Relaxed point defects in CaSbCs (P4/nmm)

Each is one defect in a periodic cell, named by the atoms that it adds and removes. Nearby atoms may have rearranged, and its site needn't be the most stable one. Unless it was free, the lattice is the bulk crystal's, which may come from another functional.

Ca in place of one Sb atom (Ca17Cs16Sb15, charge +2, atomic moments summing to 0.2 μB), relaxed in r2SCAN+rVV10:
48
Lattice="0 10.8159 -8.736 10.8159 0 -8.736 -10.8159 0 -8.736" pbc="T T T"
Cs -1.503 8.728 -22.683
Cs 1.465 6.83 -20.663
Sb -1.347 4.232 -19.29
Sb -6.769 9.465 -19.139
Sb -1.296 9.518 -19.022
Sb 4.151 9.486 -19.009
Ca 1.298 4.06 -17.625
Ca 4.074 6.743 -17.451
Ca -6.741 6.775 -17.457
Ca -1.335 6.828 -17.489
Ca -4.047 9.482 -17.505
Ca -3.926 4.121 -17.442
Ca 1.416 9.443 -17.41
Ca 6.887 9.393 -17.446
Sb 1.367 6.673 -15.844
Sb 6.759 6.693 -15.831
Sb -4.058 6.824 -15.832
Ca -0.426 1.381 -15.239
Cs -6.691 4.132 -14.277
Cs 4.123 9.397 -14.28
Cs -1.347 9.517 -14.349
Cs 4.069 4.128 -14.249
Cs -6.727 9.375 -14.238
Cs -1.497 4.848 -13.92
Cs 6.465 1.352 -12.092
Cs -3.861 1.35 -11.969
Cs 1.482 6.684 -11.927
Cs 6.636 6.684 -11.895
Cs -4.186 6.81 -11.868
Cs 1.504 1.357 -11.549
Sb -1.35 9.269 -10.56
Sb -6.772 4.053 -10.395
Sb -1.294 3.996 -10.279
Sb 4.155 4.029 -10.274
Ca 9.318 1.34 -9.667
Ca -6.76 1.348 -8.877
Ca 1.297 9.458 -8.894
Ca -4.049 4.029 -8.759
Ca 1.42 4.074 -8.668
Ca -1.332 6.685 -8.745
Ca -1.335 1.348 -8.623
Ca 4.24 1.349 -8.618
Sb 7.264 1.344 -7.169
Sb -4.167 1.347 -7.132
Sb 1.472 1.349 -7.123
Sb 1.366 6.847 -7.105
Cs -1.342 4 -5.611
Cs 1.567 1.354 -3.372

Ca in place of one Sb atom (Ca17Cs16Sb15, charge +4, atomic moments summing to 0.2 μB), loosely relaxed in r2SCAN+rVV10:
48
Lattice="0 10.8159 -8.736 10.8159 0 -8.736 -10.8159 0 -8.736" pbc="T T T"
Cs -1.321 9.174 -22.83
Cs 1.447 6.779 -20.651
Sb -6.626 9.445 -19.056
Sb -1.209 9.444 -19.013
Sb 4.383 9.606 -19.037
Sb -1.254 3.82 -18.889
Ca 1.538 4.22 -17.536
Ca -6.563 6.693 -17.477
Ca 4.253 6.824 -17.469
Ca -1.214 6.771 -17.382
Ca -3.913 9.457 -17.398
Ca 1.518 9.497 -17.413
Ca -3.903 4.13 -17.203
Ca 6.914 9.387 -17.18
Ca -0.962 1.352 -16.996
Sb 1.514 6.785 -15.818
Sb 6.934 6.72 -15.721
Sb -3.884 6.792 -15.731
Cs 4.271 4.753 -14.159
Cs -6.523 8.773 -14.172
Cs -6.672 4.028 -14.143
Cs -1.336 4.349 -14.092
Cs 4.134 9.495 -14.143
Cs -1.282 9.564 -14.133
Cs 4.426 1.359 -13.015
Cs -3.855 1.35 -11.94
Cs 1.432 6.735 -11.898
Cs 6.998 6.674 -11.794
Cs -3.816 6.851 -11.792
Cs 1.069 1.355 -11.725
Ca 7.354 1.337 -10.54
Sb 4.369 3.914 -10.311
Sb -6.622 4.077 -10.314
Sb -1.218 4.075 -10.268
Sb -1.258 9.691 -10.145
Ca -6.483 1.352 -8.833
Ca 1.536 9.301 -8.796
Ca 1.515 4.022 -8.672
Ca -1.257 1.349 -8.609
Ca -3.917 4.053 -8.648
Ca -1.212 6.745 -8.633
Ca 4.17 1.354 -8.505
Sb 7.011 1.355 -7.075
Sb 1.522 6.738 -7.082
Sb -3.97 1.342 -7.003
Sb 1.452 1.35 -7.024
Cs -1.29 3.94 -5.391
Cs 1.432 1.348 -3.208

Ca in place of one Sb atom (Ca17Cs16Sb15, charge -2, atomic moments summing to 0.2 μB), loosely relaxed in r2SCAN+rVV10:
48
Lattice="0 10.8159 -8.736 10.8159 0 -8.736 -10.8159 0 -8.736" pbc="T T T"
Cs -1.519 9.314 -22.949
Cs 1.351 6.832 -20.723
Sb -1.397 4.098 -19.283
Sb -6.706 9.407 -19.295
Sb -1.367 9.437 -19.053
Sb 4.065 9.444 -19.038
Ca 1.323 3.981 -17.561
Ca -1.268 1.378 -17.538
Ca -4.006 4.046 -17.502
Ca -1.343 6.707 -17.505
Ca 4.046 6.718 -17.5
Ca -6.77 6.814 -17.5
Ca -4.103 9.472 -17.509
Ca 6.794 9.471 -17.507
Ca 1.35 9.444 -17.441
Sb 1.356 6.748 -15.872
Sb -4.056 6.759 -15.884
Sb 6.762 6.758 -15.879
Ca 1.356 1.33 -15.198
Cs 4.058 9.458 -14.366
Cs -6.74 4.076 -14.349
Cs -1.372 9.446 -14.347
Cs -1.538 4.241 -14.17
Cs 4.241 4.233 -14.182
Cs -6.551 9.263 -14.155
Cs -3.956 1.349 -11.997
Cs 6.639 1.35 -12.007
Cs 1.357 6.679 -11.985
Cs -4.056 6.756 -11.933
Cs 6.764 6.754 -11.945
Cs 1.352 1.35 -11.394
Sb -6.73 4.089 -10.511
Sb -1.39 9.43 -10.507
Sb -1.361 4.07 -10.301
Sb 4.072 4.08 -10.3
Ca -6.813 1.317 -8.828
Ca -4.093 4.041 -8.768
Ca -1.343 6.796 -8.769
Ca 1.382 9.548 -8.843
Ca -1.367 1.345 -8.716
Ca 4.066 1.353 -8.71
Ca 1.354 4.081 -8.698
Sb 6.762 1.344 -7.141
Sb -4.051 1.354 -7.138
Sb 1.348 1.353 -7.114
Sb 1.34 6.785 -7.132
Cs -1.355 4.051 -5.628
Cs 1.358 1.341 -3.3

Sb in place of one Ca atom (Ca31Cs32Sb33, charge +2, atomic moments summing to 0.4 μB), relaxed in r2SCAN+rVV10:
96
Lattice="0 0 -17.472 10.8159 10.8159 -8.736 10.8159 -10.8159 -8.736" pbc="T T T"
Cs 17.576 1.356 -29.412
Sb 14.869 -1.409 -27.858
Sb 14.871 4.112 -27.854
Ca 12.145 -6.742 -26.209
Ca 12.165 -1.362 -26.212
Ca 17.573 -1.361 -26.212
Ca 14.869 1.35 -26.241
Ca 20.269 1.349 -26.219
Ca 12.167 4.06 -26.208
Ca 12.144 9.441 -26.211
Ca 14.871 -4.045 -26.145
Ca 14.87 6.748 -26.145
Sb 12.171 -4.089 -24.566
Sb 12.18 1.348 -24.583
Sb 17.559 1.35 -24.583
Sb 12.172 6.788 -24.567
Cs 9.446 -6.72 -22.994
Cs 14.867 -6.75 -22.973
Cs 9.47 -1.345 -23.016
Cs 14.87 -1.33 -22.999
Cs 20.268 -1.337 -23.017
Cs 9.474 4.044 -23.016
Cs 14.873 4.034 -22.996
Cs 9.448 9.421 -22.998
Cs 6.8 -4.074 -20.686
Cs 12.175 -4.049 -20.664
Cs 17.562 -4.045 -20.664
Cs 6.769 1.349 -20.706
Cs 12.19 1.35 -20.68
Cs 17.555 1.353 -20.684
Cs 12.182 6.748 -20.664
Cs 6.804 6.775 -20.689
Sb 9.456 -6.756 -19.128
Sb 14.866 -6.76 -19.11
Sb 9.429 -1.347 -19.113
Sb 14.868 -1.338 -19.097
Sb 4.053 -1.189 -19.076
Sb 4.055 3.89 -19.074
Sb 14.87 4.04 -19.098
Sb 9.432 4.05 -19.114
Sb 9.458 9.455 -19.13
Ca 6.758 -6.755 -17.472
Ca 12.158 -6.759 -17.473
Ca 9.467 -4.065 -17.472
Ca 14.869 -4.051 -17.466
Ca 6.776 -1.375 -17.471
Ca 12.157 -1.354 -17.469
Ca 17.579 -1.352 -17.471
Sb 4.055 1.351 -17.473
Ca 9.474 1.352 -17.532
Ca 20.269 1.352 -17.536
Ca 6.78 4.077 -17.469
Ca 12.159 4.054 -17.469
Ca 9.471 6.767 -17.471
Ca 14.87 6.751 -17.464
Ca 12.159 9.456 -17.473
Ca 14.871 1.351 -17.439
Sb 1.517 1.349 -15.871
Sb 6.591 1.351 -15.868
Sb 12.159 -9.468 -15.834
Sb 12.157 -4.056 -15.819
Sb 6.752 -4.028 -15.827
Sb 12.111 1.35 -15.822
Sb 17.633 1.351 -15.826
Sb 6.754 6.73 -15.828
Sb 12.16 6.754 -15.816
Cs 9.451 -6.775 -14.282
Cs 9.477 -1.397 -14.255
Cs 14.874 -1.354 -14.271
Cs 9.48 4.1 -14.254
Cs 14.875 4.057 -14.269
Cs 4.05 -1.366 -14.239
Cs 12.154 -9.467 -11.97
Cs 12.123 -4.042 -11.953
Cs 6.745 -4.069 -11.927
Cs 1.359 1.35 -11.895
Cs 6.748 1.351 -11.891
Cs 12.165 1.355 -11.937
Cs 12.125 6.744 -11.949
Sb 9.492 -6.767 -10.381
Sb 4.051 -1.359 -10.375
Sb 9.462 -1.363 -10.389
Sb 9.467 4.06 -10.387
Sb 9.49 9.47 -10.38
Ca 6.765 -6.761 -8.735
Ca 9.454 -4.052 -8.736
Ca 6.76 -1.361 -8.736
Ca 4.05 1.348 -8.737
Ca 9.467 1.349 -8.742
Ca 6.761 4.059 -8.736
Ca 9.455 6.752 -8.738
Sb 6.763 -4.063 -7.081
Sb 6.756 1.347 -7.098
Sb 6.764 6.763 -7.084
Cs 4.053 -1.345 -5.578
Cs 4.054 4.046 -5.581

One interstitial Cs atom (Ca32Cs33Sb32, charge +1), relaxed in r2SCAN+rVV10:
97
Lattice="0 0 -17.472 10.8159 10.8159 -8.736 10.8159 -10.8159 -8.736" pbc="T T T"
Cs 17.523 1.352 -29.425
Sb 14.872 -1.326 -27.901
Sb 14.871 4.029 -27.901
Sb 20.235 -1.353 -27.84
Ca 14.874 -4.013 -26.287
Ca 14.87 6.716 -26.289
Ca 12.177 -6.757 -26.179
Ca 12.194 -1.324 -26.21
Ca 17.549 -1.326 -26.211
Ca 14.872 1.351 -26.212
Ca 12.193 4.03 -26.212
Ca 17.548 4.028 -26.213
Ca 20.236 1.349 -26.135
Sb 12.169 -4.01 -24.583
Sb 17.575 -4.011 -24.582
Sb 12.168 6.715 -24.583
Sb 12.194 1.353 -24.52
Sb 17.549 1.351 -24.521
Cs 9.426 -6.697 -23.027
Cs 14.87 -6.107 -23.048
Cs 9.457 -1.347 -23.002
Cs 14.871 -1.3 -22.996
Cs 14.871 4.003 -22.996
Cs 9.457 4.052 -23.002
Cs 9.427 9.4 -23.026
Cs 6.754 -4.052 -20.682
Cs 12.101 -4.02 -20.657
Cs 6.755 1.352 -20.68
Cs 12.151 1.352 -20.661
Cs 17.589 1.351 -20.66
Cs 12.1 6.723 -20.658
Cs 6.755 6.754 -20.681
Cs 11.525 -9.463 -20.626
Sb 9.419 -6.763 -19.102
Sb 14.87 -1.362 -19.119
Sb 4.054 -1.345 -19.096
Sb 9.442 -1.349 -19.095
Sb 4.056 4.05 -19.096
Sb 9.443 4.051 -19.094
Sb 14.87 4.064 -19.118
Ca 12.165 -6.772 -17.506
Ca 9.45 -4.07 -17.476
Ca 14.87 -4.074 -17.503
Ca 12.166 -1.354 -17.476
Ca 17.574 -1.353 -17.475
Ca 14.87 1.351 -17.477
Ca 12.167 4.055 -17.475
Ca 9.451 6.771 -17.475
Ca 1.361 -1.352 -17.442
Ca 6.749 -1.353 -17.442
Ca 4.055 1.353 -17.446
Ca 9.446 1.35 -17.448
Ca 6.75 4.057 -17.441
Sb 12.17 -4.078 -15.856
Sb 12.172 6.78 -15.856
Sb 6.757 -4.102 -15.849
Sb 1.359 1.353 -15.761
Sb 6.75 1.351 -15.761
Sb 12.158 1.351 -15.833
Sb 17.583 1.352 -15.833
Cs 9.469 -6.765 -14.266
Cs 4.054 -2.006 -14.311
Cs 9.5 -1.418 -14.29
Cs 14.871 -1.367 -14.288
Cs 9.5 4.121 -14.29
Cs 14.87 4.07 -14.288
Cs 9.47 9.468 -14.266
Cs 4.056 1.352 -13.109
Cs 12.222 1.352 -11.953
Cs 6.826 -4.093 -11.921
Cs 12.173 -4.062 -11.945
Cs 7.408 1.352 -11.894
Cs 6.826 6.796 -11.922
Cs 12.172 6.766 -11.945
Sb 4.055 -1.343 -10.451
Sb 4.055 4.045 -10.451
Sb 9.483 -6.764 -10.358
Sb 9.509 -1.352 -10.368
Sb 9.507 4.057 -10.369
Sb 9.482 9.469 -10.358
Ca 4.056 -4.04 -8.767
Ca 1.35 -1.343 -8.771
Ca 6.761 -1.342 -8.772
Ca 4.056 1.351 -8.766
Ca 6.76 4.044 -8.772
Ca 9.479 -9.463 -8.712
Ca 6.759 -6.759 -8.739
Ca 9.477 -4.044 -8.738
Ca 9.508 1.353 -8.665
Ca 9.476 6.749 -8.739
Sb 6.756 -4.035 -7.12
Sb 1.356 1.35 -7.117
Sb 6.755 1.351 -7.118
Sb 6.755 6.739 -7.121
Cs 4.057 -1.348 -5.532
Cs 4.057 4.052 -5.531
Cs 1.354 1.352 -3.207

Sb in place of one Ca atom (Ca31Cs32Sb33, charge +3), relaxed in r2SCAN+rVV10:
96
Lattice="0 0 -17.472 10.8159 10.8159 -8.736 10.8159 -10.8159 -8.736" pbc="T T T"
Cs 17.566 1.353 -29.41
Sb 20.269 -1.358 -27.866
Sb 14.873 -1.421 -27.847
Sb 14.872 4.129 -27.848
Ca 12.135 -6.727 -26.208
Ca 12.167 -1.361 -26.204
Ca 17.578 -1.359 -26.203
Ca 14.872 1.354 -26.233
Ca 20.275 1.352 -26.216
Ca 12.166 4.066 -26.204
Ca 12.135 9.434 -26.211
Ca 14.873 -4.035 -26.11
Ca 14.872 6.742 -26.11
Sb 12.167 -4.093 -24.559
Sb 12.184 1.353 -24.587
Sb 17.56 1.355 -24.586
Sb 12.166 6.8 -24.561
Cs 9.427 -6.703 -22.997
Cs 9.476 -1.349 -23.012
Cs 14.871 -1.32 -22.987
Cs 20.267 -1.348 -23.012
Cs 14.873 4.026 -22.987
Cs 9.477 4.055 -23.012
Cs 9.427 9.406 -22.997
Cs 14.872 -6.709 -22.948
Cs 6.817 -4.091 -20.684
Cs 12.171 -4.045 -20.669
Cs 17.572 -4.044 -20.668
Cs 6.81 1.353 -20.731
Cs 12.199 1.351 -20.693
Cs 17.544 1.353 -20.693
Cs 12.171 6.747 -20.668
Cs 6.818 6.797 -20.683
Sb 9.455 -6.752 -19.13
Sb 9.425 -1.353 -19.12
Sb 14.87 -1.336 -19.093
Sb 4.056 -1.076 -19.058
Sb 4.056 3.781 -19.057
Sb 14.872 4.04 -19.092
Sb 9.425 4.058 -19.119
Ca 9.482 1.353 -17.569
Ca 20.26 1.35 -17.57
Ca 12.16 -6.752 -17.472
Ca 6.762 -6.748 -17.467
Ca 9.478 -4.069 -17.472
Ca 14.872 -4.051 -17.464
Ca 6.792 -1.383 -17.472
Ca 12.157 -1.355 -17.476
Ca 17.583 -1.354 -17.477
Sb 4.056 1.352 -17.472
Ca 6.791 4.088 -17.469
Ca 12.158 4.058 -17.475
Ca 9.479 6.776 -17.471
Ca 14.871 6.755 -17.464
Ca 12.158 9.457 -17.47
Ca 14.87 1.352 -17.446
Sb 1.628 1.353 -15.887
Sb 6.484 1.352 -15.885
Sb 12.166 -9.462 -15.836
Sb 6.761 -4.016 -15.823
Sb 12.16 -4.047 -15.813
Sb 17.582 -4.045 -15.813
Sb 12.095 1.352 -15.831
Sb 17.646 1.352 -15.833
Sb 6.762 6.723 -15.822
Sb 12.161 6.751 -15.813
Cs 9.452 -6.762 -14.275
Cs 9.499 -1.409 -14.259
Cs 14.87 -1.342 -14.269
Cs 14.872 4.047 -14.269
Cs 9.5 4.114 -14.26
Cs 4.055 -1.401 -14.213
Cs 12.118 -9.463 -11.995
Cs 6.757 -4.068 -11.932
Cs 12.111 -4.019 -11.946
Cs 1.371 1.352 -11.894
Cs 6.741 1.354 -11.894
Cs 12.178 1.352 -11.938
Cs 12.11 6.724 -11.948
Sb 9.501 -6.759 -10.384
Sb 4.054 -1.351 -10.37
Sb 9.474 -1.358 -10.392
Sb 4.056 4.057 -10.372
Sb 9.474 4.063 -10.394
Sb 9.5 9.462 -10.385
Ca 6.769 -6.757 -8.739
Ca 9.45 -4.042 -8.735
Ca 6.767 -1.358 -8.735
Ca 4.055 1.353 -8.735
Ca 9.469 1.353 -8.743
Ca 6.767 4.067 -8.737
Ca 9.448 6.745 -8.736
Sb 6.766 -4.064 -7.078
Sb 6.76 1.356 -7.101
Cs 4.055 -1.333 -5.577
Cs 4.057 4.037 -5.577

One Cs vacancy (Ca32Cs31Sb32, charge -1), relaxed in r2SCAN+rVV10:
95
Lattice="0 0 -17.472 10.8159 10.8159 -8.736 10.8159 -10.8159 -8.736" pbc="T T T"
Cs 17.589 1.351 -29.409
Sb 14.855 -1.36 -27.856
Sb 14.856 4.065 -27.857
Ca 12.168 -6.756 -26.276
Ca 12.167 9.46 -26.277
Ca 14.869 -4.076 -26.21
Ca 12.165 -1.362 -26.206
Ca 17.554 -1.374 -26.199
Ca 14.871 1.353 -26.219
Ca 12.17 4.065 -26.204
Ca 17.554 4.075 -26.199
Sb 12.167 -4.076 -24.571
Sb 12.166 1.35 -24.564
Sb 17.594 1.351 -24.608
Sb 12.169 6.78 -24.57
Cs 9.465 -1.375 -23.005
Cs 14.873 -1.374 -23.005
Cs 9.463 4.077 -23.004
Cs 14.871 4.078 -23.004
Cs 9.621 -6.918 -22.922
Cs 9.624 9.624 -22.92
Cs 6.765 -4.062 -20.676
Cs 12.168 -4.068 -20.674
Cs 6.76 1.352 -20.686
Cs 12.168 1.352 -20.665
Cs 17.576 1.352 -20.686
Cs 6.766 6.765 -20.674
Cs 12.167 6.772 -20.672
Sb 4.067 -1.364 -19.171
Sb 4.067 4.067 -19.173
Sb 9.401 -6.698 -19.105
Sb 9.455 -1.337 -19.123
Sb 14.88 -1.335 -19.118
Sb 9.456 4.039 -19.12
Sb 14.88 4.041 -19.12
Sb 9.401 9.401 -19.104
Ca 9.5 -9.465 -17.608
Ca 12.166 -6.795 -17.609
Ca 4.055 -4.037 -17.472
Ca 9.445 -4.035 -17.463
Ca 14.895 -4.034 -17.461
Ca 6.741 -1.352 -17.474
Ca 12.165 -1.354 -17.484
Ca 17.596 -1.349 -17.471
Ca 9.453 1.349 -17.471
Ca 4.06 1.352 -17.54
Ca 14.881 1.354 -17.467
Ca 20.276 1.352 -17.54
Ca 6.74 4.053 -17.474
Ca 12.169 4.055 -17.481
Ca 9.443 6.738 -17.463
Ca 14.89 6.738 -17.462
Sb 1.352 1.352 -15.962
Sb 12.166 -9.462 -15.874
Sb 12.168 -4.076 -15.87
Sb 12.167 6.78 -15.869
Sb 6.736 -4.032 -15.81
Sb 12.165 1.349 -15.829
Sb 6.74 1.351 -15.835
Sb 17.596 1.353 -15.834
Sb 6.734 6.734 -15.81
Cs 9.487 -6.783 -14.309
Cs 9.441 -1.351 -14.269
Cs 14.893 -1.352 -14.268
Cs 9.441 4.056 -14.268
Cs 14.894 4.055 -14.268
Cs 9.486 9.487 -14.309
Cs 3.897 -1.194 -14.185
Cs 3.896 3.895 -14.186
Cs 12.168 -4.057 -11.95
Cs 6.753 -4.05 -11.939
Cs 6.748 1.352 -11.937
Cs 12.168 1.352 -11.929
Cs 6.755 6.755 -11.938
Cs 12.168 6.761 -11.949
Sb 9.452 -6.748 -10.435
Sb 4.117 -1.415 -10.366
Sb 9.479 -1.361 -10.387
Sb 4.118 4.118 -10.366
Sb 9.481 4.064 -10.382
Sb 9.452 9.452 -10.436
Ca 1.35 -1.314 -8.87
Ca 4.019 1.351 -8.872
Ca 6.778 -6.76 -8.736
Ca 9.464 -4.075 -8.738
Ca 6.781 -1.371 -8.726
Ca 9.462 1.349 -8.748
Ca 6.782 4.079 -8.725
Ca 9.467 6.78 -8.735
Sb 6.784 -4.08 -7.074
Sb 6.739 1.352 -7.134
Sb 6.786 6.786 -7.071
Cs 4.032 -1.329 -5.573
Cs 4.031 4.032 -5.573
Cs 1.352 1.352 -3.223
